Relaxed structures from a DFT study of these cases:
- Al in place of one Si atom in the top plane of the Si-terminated MnP-type RhSi(011) surface; axes b < a < c
- Al in place of one Si atom 1.4 Å below the Si-terminated MnP-type RhSi(011) surface; axes b < a < c
- Al in place of one Si atom 2.6 Å below the Si-terminated MnP-type RhSi(011) surface; axes b < a < c
- Al in place of one Si atom 4.2 Å below the Si-terminated MnP-type RhSi(011) surface; axes b < a < c

They can include metastable forms, forms that only their symmetry keeps from distorting, and reference structures, such as a clean host or a free molecule. Many lattices were held, and may come from another functional. Learned potentials proposed many of the starting structures, and made any amorphous part.

A slab (1 Al, 32 Rh and 31 Si atoms), relaxed in rev-vdW-DF2 with the first 20 atoms held:
64
Lattice="9.0261 0 0 -2.1576 8.7645 0 0 0 23.6" pbc="T T F"
Si 0.008 1.305 5.5
Si 6.682 4.062 5.5
Si 3.442 5.688 5.5
Si 1.09 8.444 5.5
Rh -0.078 3.615 6.226
Rh 4.418 3.594 6.226
Rh -1.174 7.976 6.226
Rh 3.356 7.998 6.226
Rh 2.271 1.739 6.491
Rh 6.801 1.761 6.491
Rh 1.209 6.143 6.491
Rh 5.705 6.121 6.491
Si 4.537 1.292 7.217
Si 2.185 4.05 7.217
Si -1.054 5.675 7.217
Si 5.619 8.432 7.217
Si 1.077 0.468 8.293
Si 7.751 3.225 8.293
Si 4.511 4.85 8.293
Si 2.159 7.607 8.293
Rh 5.5 2.734 9.052
Rh 1.02 2.769 9.059
Rh -0.091 7.115 9.057
Rh 4.455 7.151 9.054
Rh 3.344 0.877 9.273
Rh 7.896 0.926 9.274
Rh 2.306 5.307 9.28
Rh 6.781 5.26 9.282
Si 5.633 0.449 9.986
Si 3.265 3.188 9.999
Si 0.042 4.829 9.996
Si 6.699 7.577 10.001
Si -0.213 2.389 11.105
Si 5.575 4.025 11.099
Si 3.22 6.772 11.1
Si -0.018 8.403 11.101
Rh 2.056 1.95 11.821
Rh 6.54 1.923 11.805
Rh 0.949 6.303 11.814
Rh 5.488 6.339 11.82
Rh 4.398 0.064 11.993
Rh 8.937 0.1 12.022
Rh 7.832 4.446 12.009
Rh 3.346 4.482 12.015
Si 4.311 2.374 12.773
Si 1.087 3.994 12.802
Si -1.271 6.765 12.776
Si 4.506 8.396 12.787
Si 6.76 3.15 13.94
Si 0.921 1.461 13.99
Si 4.339 5.832 13.957
Si 1.185 7.534 13.951
Rh 3.276 1.056 14.499
Rh 2.064 5.379 14.505
Rh 6.691 5.484 14.527
Rh 7.67 0.966 14.55
Rh -0.084 3.543 14.78
Rh 4.539 3.585 14.766
Rh 3.411 7.922 14.824
Rh -1.076 7.957 14.804
Si 5.459 1.485 15.339
Si -0.101 5.847 15.339
Si 5.68 7.478 15.332
Al 2.239 3.098 15.495

A slab (1 Al, 32 Rh and 31 Si atoms), relaxed in rev-vdW-DF2 with the first 20 atoms held:
64
Lattice="9.0261 0 0 -2.1576 8.7645 0 0 0 23.6" pbc="T T F"
Si 0.008 1.305 5.5
Si 6.682 4.062 5.5
Si 3.442 5.688 5.5
Si 1.09 8.444 5.5
Rh -0.078 3.615 6.226
Rh 4.418 3.594 6.226
Rh -1.174 7.976 6.226
Rh 3.356 7.998 6.226
Rh 2.271 1.739 6.491
Rh 6.801 1.761 6.491
Rh 1.209 6.143 6.491
Rh 5.705 6.121 6.491
Si 4.537 1.292 7.217
Si 2.185 4.05 7.217
Si -1.054 5.675 7.217
Si 5.619 8.432 7.217
Si 1.077 0.468 8.293
Si 7.751 3.225 8.293
Si 4.511 4.85 8.293
Si 2.159 7.607 8.293
Rh 1.013 2.775 9.05
Rh 5.503 2.731 9.059
Rh -0.092 7.111 9.056
Rh 4.449 7.152 9.055
Rh 3.347 0.873 9.265
Rh 7.893 0.927 9.271
Rh 2.3 5.31 9.277
Rh 6.778 5.255 9.275
Si 5.631 0.448 10
Si 3.274 3.195 9.985
Si 0.036 4.829 10.008
Si 6.697 7.56 9.98
Si -0.211 2.385 11.115
Si 5.586 4.013 11.113
Si 3.22 6.765 11.106
Si -0.019 8.399 11.106
Rh 6.546 1.915 11.832
Rh 2.084 1.958 11.756
Rh 0.949 6.305 11.828
Rh 5.49 6.327 11.821
Rh 4.4 0.06 12.015
Rh 8.912 0.088 11.97
Rh 7.841 4.447 12.032
Rh 3.35 4.477 12.013
Si 4.312 2.372 12.791
Si 1.09 3.99 12.797
Si -1.28 6.783 12.814
Si 4.506 8.372 12.797
Al 0.923 1.39 13.909
Si 6.798 3.126 13.973
Si 4.373 5.801 13.963
Si 1.189 7.515 13.964
Rh 7.644 0.927 14.573
Rh 3.317 1.06 14.572
Rh 2.109 5.317 14.561
Rh 6.706 5.439 14.562
Rh -0.019 3.526 14.842
Rh 4.534 3.553 14.825
Rh 3.409 7.873 14.83
Rh -1.038 7.886 14.899
Si 2.261 3.061 15.323
Si 5.695 7.451 15.35
Si 5.498 1.447 15.378
Si -0.075 5.813 15.358

A slab (1 Al, 32 Rh and 31 Si atoms), relaxed in rev-vdW-DF2 with the first 20 atoms held:
64
Lattice="9.0261 0 0 -2.1576 8.7645 0 0 0 23.6" pbc="T T F"
Si 0.008 1.305 5.5
Si 6.682 4.062 5.5
Si 3.442 5.688 5.5
Si 1.09 8.444 5.5
Rh -0.078 3.615 6.226
Rh 4.418 3.594 6.226
Rh -1.174 7.976 6.226
Rh 3.356 7.998 6.226
Rh 2.271 1.739 6.491
Rh 6.801 1.761 6.491
Rh 1.209 6.143 6.491
Rh 5.705 6.121 6.491
Si 4.537 1.292 7.217
Si 2.185 4.05 7.217
Si -1.054 5.675 7.217
Si 5.619 8.432 7.217
Si 1.077 0.468 8.293
Si 7.751 3.225 8.293
Si 4.511 4.85 8.293
Si 2.159 7.607 8.293
Rh 1.013 2.779 9.033
Rh 5.504 2.728 9.065
Rh -0.092 7.109 9.057
Rh 4.451 7.158 9.055
Rh 3.343 0.876 9.27
Rh 7.894 0.927 9.269
Rh 2.302 5.314 9.259
Rh 6.776 5.253 9.275
Si 5.624 0.454 10.018
Si 3.273 3.182 10.003
Si 0.04 4.832 9.999
Si 6.702 7.568 9.993
Si -0.225 2.383 11.087
Si 5.568 4.011 11.125
Si 3.211 6.779 11.097
Si -0.001 8.398 11.105
Rh 2.024 1.958 11.745
Rh 6.566 1.909 11.809
Rh 0.939 6.293 11.821
Rh 5.495 6.331 11.806
Rh 4.401 0.03 12.039
Rh 8.949 0.082 12.006
Rh 7.837 4.434 12.018
Rh 3.316 4.53 11.967
Si 1.098 3.983 12.765
Si -1.273 6.749 12.787
Si 4.528 8.382 12.768
Al 4.28 2.402 12.872
Si 1.002 1.406 13.93
Si 4.393 5.73 13.946
Si 6.781 3.12 13.964
Si 1.218 7.513 13.969
Rh 7.729 0.931 14.53
Rh 2.126 5.307 14.538
Rh 6.736 5.426 14.574
Rh 3.295 1.021 14.721
Rh 0.007 3.499 14.785
Rh -1.047 7.921 14.823
Rh 3.451 7.875 14.792
Rh 4.561 3.548 15.004
Si -0.069 5.814 15.326
Si 5.706 7.433 15.302
Si 5.542 1.425 15.351
Si 2.276 3.058 15.357

A slab (1 Al, 32 Rh and 31 Si atoms), relaxed in rev-vdW-DF2 with the first 20 atoms held:
64
Lattice="9.0261 0 0 -2.1576 8.7645 0 0 0 23.6" pbc="T T F"
Si 0.008 1.305 5.5
Si 6.682 4.062 5.5
Si 3.442 5.688 5.5
Si 1.09 8.444 5.5
Rh -0.078 3.615 6.226
Rh 4.418 3.594 6.226
Rh -1.174 7.976 6.226
Rh 3.356 7.998 6.226
Rh 2.271 1.739 6.491
Rh 6.801 1.761 6.491
Rh 1.209 6.143 6.491
Rh 5.705 6.121 6.491
Si 4.537 1.292 7.217
Si 2.185 4.05 7.217
Si -1.054 5.675 7.217
Si 5.619 8.432 7.217
Si 1.077 0.468 8.293
Si 7.751 3.225 8.293
Si 4.511 4.85 8.293
Si 2.159 7.607 8.293
Rh 5.492 2.707 9.011
Rh 1.014 2.771 9.058
Rh -0.092 7.118 9.056
Rh 4.449 7.152 9.065
Rh 6.777 5.277 9.227
Rh 3.333 0.876 9.272
Rh 7.893 0.925 9.273
Rh 2.297 5.305 9.282
Si 5.625 0.455 9.994
Si 3.268 3.187 10.004
Si 0.017 4.835 10.003
Si 6.696 7.574 9.999
Si -0.231 2.399 11.096
Al 5.567 4.052 11.096
Si 3.204 6.771 11.103
Si -0.026 8.417 11.098
Rh 6.545 1.889 11.808
Rh 2.04 1.964 11.815
Rh 0.935 6.321 11.808
Rh 5.468 6.397 11.835
Rh 4.384 0.067 12.01
Rh 8.941 0.114 12.019
Rh 3.296 4.496 12.035
Rh 7.864 4.445 12.052
Si 4.305 2.376 12.751
Si 1.071 4.013 12.798
Si -1.284 6.769 12.773
Si 4.499 8.409 12.791
Si 6.756 3.158 13.922
Si 4.326 5.829 13.944
Si 0.903 1.442 13.955
Si 1.167 7.531 13.952
Rh 3.247 1.085 14.537
Rh 6.673 5.471 14.534
Rh 7.664 0.967 14.562
Rh 2.068 5.348 14.581
Rh -0.052 3.536 14.815
Rh 4.488 3.577 14.775
Rh 3.383 7.927 14.815
Rh -1.099 7.957 14.804
Si 5.471 1.488 15.319
Si 2.225 3.085 15.335
Si -0.132 5.857 15.332
Si 5.655 7.473 15.331
